Relaxed structures from a DFT study of CH3NHCHC adsorbed on Ni(111)

They can include metastable forms and reference structures, such as a clean host or a free molecule. Learned potentials proposed many of the starting structures, and made any amorphous part.

A slab (C3H5NNi64, net moment 38.3 μB), relaxed in rev-vdW-DF2 with the first 32 atoms held:
73
Lattice="9.8909 0 0 -4.9455 8.5658 0 0 0 22.5" pbc="T T F"
Ni 0 0 6
Ni 2.473 0 6
Ni 4.946 0 6
Ni 7.418 0 6
Ni -1.236 2.141 6
Ni 1.236 2.141 6
Ni 3.709 2.141 6
Ni 6.182 2.141 6
Ni -2.473 4.283 6
Ni 0 4.283 6
Ni 2.473 4.283 6
Ni 4.946 4.283 6
Ni -3.709 6.424 6
Ni -1.236 6.424 6
Ni 1.236 6.424 6
Ni 3.709 6.424 6
Ni 0 1.428 8.019
Ni 2.473 1.428 8.019
Ni 4.946 1.428 8.019
Ni 7.418 1.428 8.019
Ni -1.236 3.569 8.019
Ni 1.236 3.569 8.019
Ni 3.709 3.569 8.019
Ni 6.182 3.569 8.019
Ni -2.473 5.71 8.019
Ni 0 5.71 8.019
Ni 2.473 5.71 8.019
Ni 4.946 5.71 8.019
Ni -3.709 7.852 8.019
Ni -1.236 7.852 8.019
Ni 1.236 7.852 8.019
Ni 3.709 7.852 8.019
Ni 3.708 0.713 10.026
Ni 6.185 0.712 10.023
Ni 8.665 0.705 10.049
Ni 0.003 2.848 10.017
Ni 7.427 2.846 10.037
Ni 2.485 2.858 10.008
Ni 4.952 2.856 10.025
Ni 1.231 4.98 10.047
Ni 3.715 4.997 10.023
Ni 6.19 4.998 10.025
Ni -2.466 7.13 10.031
Ni 0.003 7.129 10.032
Ni 2.474 7.128 10.026
Ni 1.232 0.706 10.05
Ni -1.22 4.981 10.052
Ni 4.951 7.159 10.066
Ni 1.324 2.148 12.021
Ni 3.733 2.134 12.026
Ni 6.151 2.132 12.021
Ni 2.516 4.294 12.022
Ni 4.953 4.282 12.026
Ni 7.391 4.295 12.022
Ni -3.699 6.418 12.032
Ni -1.229 6.409 12.038
Ni 1.232 6.409 12.033
Ni 3.706 6.412 12.019
Ni -2.445 8.548 12.019
Ni 2.427 8.529 12.003
Ni -0.006 8.552 12.031
Ni 8.575 2.103 12.071
Ni 0.011 4.276 12.171
Ni 4.946 8.539 12.192
C 0.065 2.759 13.214
C -0.652 1.865 14.02
N -0.121 0.512 14.166
H 0.868 0.555 14.441
H 3.033 8.12 14.718
H 8.499 2.162 14.773
H 4.521 7.216 15.096
C 4.064 8.213 15.088
H 9 0.066 16.108

A slab (C3H5NNi64, net moment 38.4 μB), relaxed in rev-vdW-DF2 with the first 32 atoms held:
73
Lattice="9.8909 0 0 -4.9455 8.5658 0 0 0 22.5" pbc="T T F"
Ni 0 0 6
Ni 2.473 0 6
Ni 4.946 0 6
Ni 7.418 0 6
Ni -1.236 2.141 6
Ni 1.236 2.141 6
Ni 3.709 2.141 6
Ni 6.182 2.141 6
Ni -2.473 4.283 6
Ni 0 4.283 6
Ni 2.473 4.283 6
Ni 4.946 4.283 6
Ni -3.709 6.424 6
Ni -1.236 6.424 6
Ni 1.236 6.424 6
Ni 3.709 6.424 6
Ni 0 1.428 8.019
Ni 2.473 1.428 8.019
Ni 4.946 1.428 8.019
Ni 7.418 1.428 8.019
Ni -1.236 3.569 8.019
Ni 1.236 3.569 8.019
Ni 3.709 3.569 8.019
Ni 6.182 3.569 8.019
Ni -2.473 5.71 8.019
Ni 0 5.71 8.019
Ni 2.473 5.71 8.019
Ni 4.946 5.71 8.019
Ni -3.709 7.852 8.019
Ni -1.236 7.852 8.019
Ni 1.236 7.852 8.019
Ni 3.709 7.852 8.019
Ni 3.711 0.709 10.029
Ni 6.191 0.712 10.042
Ni 8.664 0.712 10.04
Ni 0.01 2.85 10.015
Ni 2.483 2.843 10.024
Ni 7.412 2.853 10.019
Ni -1.231 4.989 10.032
Ni 1.245 4.989 10.024
Ni 3.719 4.986 10.021
Ni 6.18 4.995 10.028
Ni -2.469 7.135 10.03
Ni 0.009 7.136 10.029
Ni 2.478 7.141 10.033
Ni 1.222 0.7 10.061
Ni 4.964 2.837 10.053
Ni 4.945 7.152 10.057
Ni 3.716 2.132 12.032
Ni -1.221 2.225 12.025
Ni 1.246 2.15 12.011
Ni -2.476 4.325 12.027
Ni 0.017 4.29 12.025
Ni 2.479 4.262 12.029
Ni 4.95 4.267 12.029
Ni -3.698 6.414 12.021
Ni -1.232 6.422 12.032
Ni 1.228 6.387 12.02
Ni 3.711 6.362 12.004
Ni -0.029 8.546 12.025
Ni -2.466 8.559 12.032
Ni 2.466 8.462 12.079
Ni 6.185 2.139 12.166
Ni -4.926 8.547 12.19
C 7.521 1.428 13.219
C 7.943 0.358 14.019
N 9.381 0.144 14.164
H -0.054 1.026 14.431
H 4.376 6.683 14.729
H 2.374 8.427 14.772
H -3.99 7.527 15.1
C 4.808 7.626 15.093
H 4.441 7.834 16.112

A slab (C3H5NNi64, net moment 38.4 μB), relaxed in rev-vdW-DF2 with the first 32 atoms held:
73
Lattice="9.8909 0 0 -4.9455 8.5658 0 0 0 22.5" pbc="T T F"
Ni 0 0 6
Ni 2.473 0 6
Ni 4.946 0 6
Ni 7.418 0 6
Ni -1.236 2.141 6
Ni 1.236 2.141 6
Ni 3.709 2.141 6
Ni 6.182 2.141 6
Ni -2.473 4.283 6
Ni 0 4.283 6
Ni 2.473 4.283 6
Ni 4.946 4.283 6
Ni -3.709 6.424 6
Ni -1.236 6.424 6
Ni 1.236 6.424 6
Ni 3.709 6.424 6
Ni 0 1.428 8.019
Ni 2.473 1.428 8.019
Ni 4.946 1.428 8.019
Ni 7.418 1.428 8.019
Ni -1.236 3.569 8.019
Ni 1.236 3.569 8.019
Ni 3.709 3.569 8.019
Ni 6.182 3.569 8.019
Ni -2.473 5.71 8.019
Ni 0 5.71 8.019
Ni 2.473 5.71 8.019
Ni 4.946 5.71 8.019
Ni -3.709 7.852 8.019
Ni -1.236 7.852 8.019
Ni 1.236 7.852 8.019
Ni 3.709 7.852 8.019
Ni 1.245 0.712 10.034
Ni 3.714 0.712 10.018
Ni 6.186 0.708 10.037
Ni 8.662 0.711 10.034
Ni 2.481 2.847 10.039
Ni 4.943 2.846 10.044
Ni 0.008 2.85 10.03
Ni 7.421 2.852 10.028
Ni -1.231 4.993 10.024
Ni 1.243 4.991 10.033
Ni 3.715 4.99 10.034
Ni 6.187 4.993 10.035
Ni -2.467 7.143 10.035
Ni 0.008 7.141 10.036
Ni 2.48 7.135 10.031
Ni 4.955 7.136 10.033
Ni -1.23 2.139 12.03
Ni 1.217 2.153 12.028
Ni 6.216 2.151 12.02
Ni -2.465 4.279 12.033
Ni 0.006 4.28 12.03
Ni 2.481 4.282 12.034
Ni 4.956 4.282 12.036
Ni -3.701 6.417 12.036
Ni -1.23 6.388 12.007
Ni 1.26 6.405 12.029
Ni 3.724 6.416 12.035
Ni -4.942 8.559 12.034
Ni 2.499 8.554 12.032
Ni 3.713 2.161 12.122
Ni -2.494 8.549 12.097
Ni 0.056 8.537 12.082
C 3.706 0.699 13.251
C 4.306 0.26 14.437
H -1.72 7.147 14.614
H 5.084 0.861 14.92
N -1.02 7.717 15.105
H 0.582 6.368 15.41
C -0.112 7.005 15.988
H 0.475 7.729 16.568
H -0.686 6.375 16.679

A slab (C3H5NNi64, net moment 38.5 μB), relaxed in rev-vdW-DF2 with the first 32 atoms held:
73
Lattice="9.8909 0 0 -4.9455 8.5658 0 0 0 22.5" pbc="T T F"
Ni 0 0 6
Ni 2.473 0 6
Ni 4.946 0 6
Ni 7.418 0 6
Ni -1.236 2.141 6
Ni 1.236 2.141 6
Ni 3.709 2.141 6
Ni 6.182 2.141 6
Ni -2.473 4.283 6
Ni 0 4.283 6
Ni 2.473 4.283 6
Ni 4.946 4.283 6
Ni -3.709 6.424 6
Ni -1.236 6.424 6
Ni 1.236 6.424 6
Ni 3.709 6.424 6
Ni 0 1.428 8.019
Ni 2.473 1.428 8.019
Ni 4.946 1.428 8.019
Ni 7.418 1.428 8.019
Ni -1.236 3.569 8.019
Ni 1.236 3.569 8.019
Ni 3.709 3.569 8.019
Ni 6.182 3.569 8.019
Ni -2.473 5.71 8.019
Ni 0 5.71 8.019
Ni 2.473 5.71 8.019
Ni 4.946 5.71 8.019
Ni -3.709 7.852 8.019
Ni -1.236 7.852 8.019
Ni 1.236 7.852 8.019
Ni 3.709 7.852 8.019
Ni 1.244 0.71 10.03
Ni 3.719 0.705 10.039
Ni 6.18 0.703 10.04
Ni 8.657 0.709 10.027
Ni 4.95 2.849 10.03
Ni 0.006 2.854 10.026
Ni 2.479 2.85 10.033
Ni 7.424 2.852 10.031
Ni -1.23 5.002 10.04
Ni 1.245 4.999 10.039
Ni 3.716 4.993 10.031
Ni 6.191 4.995 10.032
Ni -2.463 7.137 10.034
Ni 0.006 7.135 10.02
Ni 2.475 7.13 10.036
Ni 4.953 7.135 10.032
Ni 2.454 0.012 12.028
Ni 7.454 0.011 12.017
Ni -1.229 2.139 12.027
Ni 1.242 2.138 12.031
Ni 3.717 2.14 12.032
Ni 6.189 2.143 12.023
Ni 0.007 4.248 12.018
Ni -2.467 4.276 12.033
Ni 2.494 4.267 12.031
Ni 4.957 4.276 12.034
Ni -3.706 6.418 12.031
Ni 3.732 6.415 12.029
Ni -4.938 8.563 12.03
Ni 4.948 0.015 12.122
Ni -1.254 6.413 12.1
Ni 1.281 6.396 12.094
C 0.008 7.125 13.275
H 7.313 0.193 14.529
C 0.352 6.744 14.573
H 5.707 0.903 14.81
H 0.065 5.745 14.918
C 6.471 0.245 15.251
N 0.973 7.496 15.5
H 6.829 0.67 16.197
H 1.253 7.025 16.354

A slab (C3H5NNi64, net moment 38.4 μB), relaxed in rev-vdW-DF2 with the first 32 atoms held:
73
Lattice="9.8909 0 0 -4.9455 8.5658 0 0 0 22.5" pbc="T T F"
Ni 0 0 6
Ni 2.473 0 6
Ni 4.946 0 6
Ni 7.418 0 6
Ni -1.236 2.141 6
Ni 1.236 2.141 6
Ni 3.709 2.141 6
Ni 6.182 2.141 6
Ni -2.473 4.283 6
Ni 0 4.283 6
Ni 2.473 4.283 6
Ni 4.946 4.283 6
Ni -3.709 6.424 6
Ni -1.236 6.424 6
Ni 1.236 6.424 6
Ni 3.709 6.424 6
Ni 0 1.428 8.019
Ni 2.473 1.428 8.019
Ni 4.946 1.428 8.019
Ni 7.418 1.428 8.019
Ni -1.236 3.569 8.019
Ni 1.236 3.569 8.019
Ni 3.709 3.569 8.019
Ni 6.182 3.569 8.019
Ni -2.473 5.71 8.019
Ni 0 5.71 8.019
Ni 2.473 5.71 8.019
Ni 4.946 5.71 8.019
Ni -3.709 7.852 8.019
Ni -1.236 7.852 8.019
Ni 1.236 7.852 8.019
Ni 3.709 7.852 8.019
Ni 1.242 0.71 10.029
Ni 3.712 0.714 10.033
Ni 6.187 0.714 10.029
Ni 8.663 0.712 10.039
Ni 0.004 2.848 10.039
Ni 2.472 2.85 10.035
Ni 7.428 2.849 10.043
Ni 4.948 2.854 10.03
Ni -1.234 4.991 10.03
Ni 1.241 4.991 10.03
Ni 3.712 4.995 10.028
Ni 6.183 4.995 10.03
Ni -2.471 7.136 10.032
Ni 0.004 7.136 10.033
Ni 2.479 7.138 10.028
Ni 4.951 7.145 10.038
Ni 3.714 2.142 12.029
Ni 6.171 2.144 12.027
Ni 0.003 4.314 12.024
Ni 2.476 4.28 12.027
Ni 4.944 4.284 12.033
Ni 7.41 4.292 12.028
Ni -3.707 6.42 12.03
Ni -1.232 6.422 12.032
Ni 1.241 6.42 12.029
Ni 3.715 6.419 12.017
Ni -2.441 8.546 12.032
Ni 2.445 8.549 12.022
Ni 0.003 8.562 12.032
Ni 1.26 2.145 12.099
Ni 8.62 2.164 12.107
Ni 4.953 8.546 12.115
C 0.014 1.423 13.279
H 2.645 8.3 14.533
C -0.322 1.788 14.583
H 4.264 7.62 14.808
H -0.044 2.787 14.937
C 3.49 8.262 15.254
N 8.963 1.02 15.506
H 3.142 7.827 16.198
H 8.688 1.477 16.37
